Relaxed crystal structures

K2LiAgF6 (Fm-3m), relaxed in r2SCAN:
{"group": "Fm-3m", "cell": {"a": 8.161}, "sites": [["K", "8c", 0.25, 0.25, 0.25], ["Li", "4a", 0, 0, 0], ["Ag", "4b", 0.5, 0.5, 0.5], ["F", "24e", 0.2467, 0, 0]]}

LiAg3F6 (R-3), relaxed in r2SCAN:
{"group": "R-3", "cell": {"a": 5.708, "c": 13.399}, "sites": [["Li", "3a", 0, 0, 0], ["Ag", "3b", 0, 0, 0.5], ["Ag", "6c", 0, 0, 0.2493], ["F", "18f", -0.0086, 0.4, 0.2506]]}

LiTlPdF6 (R-3), relaxed in r2SCAN:
{"group": "R-3", "cell": {"a": 5.421, "c": 29.709}, "sites": [["Pd", "3a", 0, 0, 0], ["Pd", "3b", 0, 0, 0.5], ["Tl", "6c", 0, 0, 0.2477], ["Li", "6c", 0, 0, 0.0986], ["F", "18f", 0.2988, 0.0158, 0.0496], ["F", "18f", 0.0009, 0.6763, 0.1264]]}

Li2AgCuF6 (R-3), relaxed in r2SCAN:
{"group": "R-3", "cell": {"a": 5.043, "c": 16.313}, "sites": [["Ag", "3a", 0, 0, 0], ["Cu", "3b", 0, 0, 0.5], ["Li", "6c", 0, 0, 0.1834], ["F", "18f", 0.0052, 0.3551, 0.2301]]}

LiAgF3 (P-1), relaxed in r2SCAN:
{"group": "P-1", "cell": {"a": 5.223, "b": 5.302, "c": 5.892, "alpha": 64.44, "beta": 71.65, "gamma": 63.81}, "sites": [["Li", "2i", 0.2035, 0.1646, 0.4288], ["Ag", "1a", 0, 0, 0], ["Ag", "1h", 0.5, 0.5, 0.5], ["F", "2i", 0.0799, 0.8188, 0.7233], ["F", "2i", 0.1958, 0.5812, 0.2826], ["F", "2i", 0.4408, 0.0946, 0.695]]}

Li2TlCuF6 (R-3), relaxed in r2SCAN:
{"group": "R-3", "cell": {"a": 5.052, "c": 19.06}, "sites": [["Tl", "3a", 0, 0, 0], ["Cu", "3b", 0, 0, 0.5], ["Li", "6c", 0, 0, 0.1744], ["F", "18f", 0.0152, 0.3538, 0.2205]]}

Li2TlAgF6 (R-3), relaxed in r2SCAN:
{"group": "R-3", "cell": {"a": 5.264, "c": 18.951}, "sites": [["Tl", "3a", 0, 0, 0], ["Ag", "3b", 0, 0, 0.5], ["Li", "6c", 0, 0, 0.1757], ["F", "18f", -0.0106, 0.3289, 0.2231]]}

Li3AgF5 (R-3c), relaxed in r2SCAN:
{"group": "R-3c", "cell": {"a": 7.291, "c": 12.27}, "sites": [["Li", "18e", 0.2138, 0, 0.25], ["Ag", "6b", 0, 0, 0], ["F", "12c", 0, 0, 0.1594], ["F", "18e", 0.6665, 0, 0.25]]}

Li2AgCuF6 (R-3), relaxed in r2SCAN:
{"group": "R-3", "cell": {"a": 5.322, "c": 13.958}, "sites": [["Ag", "3a", 0, 0, 0], ["Cu", "3b", 0, 0, 0.5], ["Li", "6c", 0, 0, 0.294], ["F", "18f", 0.0621, 0.3669, 0.2503]]}

Li2AgCuF6 (R-3), relaxed in HSE06:
{"group": "R-3", "cell": {"a": 5.072, "c": 17.003}, "sites": [["Ag", "3a", 0, 0, 0], ["Cu", "3b", 0, 0, 0.5], ["Li", "6c", 0, 0, 0.1818], ["F", "18f", 0.0131, 0.3589, 0.2266]]}
